Relaxed surfaces of InSb2Te4 (R-3m)

Miller indices refer to the conventional cell with roughly a = 4.4 Å, c = 41.1 Å. A slab's termination, or an adsorbate's site, needn't be the most stable one. Unless it was free, the lattice is the bulk crystal's, which may come from another functional.

A (0001) slab (InSb2Te4), relaxed in r2SCAN+rVV10:
7
Lattice="4.2906 0 0 -2.1453 3.7158 0 0 0 25.3531" pbc="T T F"
Te 0 0 7.179
Sb 0 2.477 8.862
Te 2.145 1.239 10.856
In 0 0 12.677
Te 0 2.477 14.497
Sb 2.145 1.239 16.492
Te 0 0 18.174
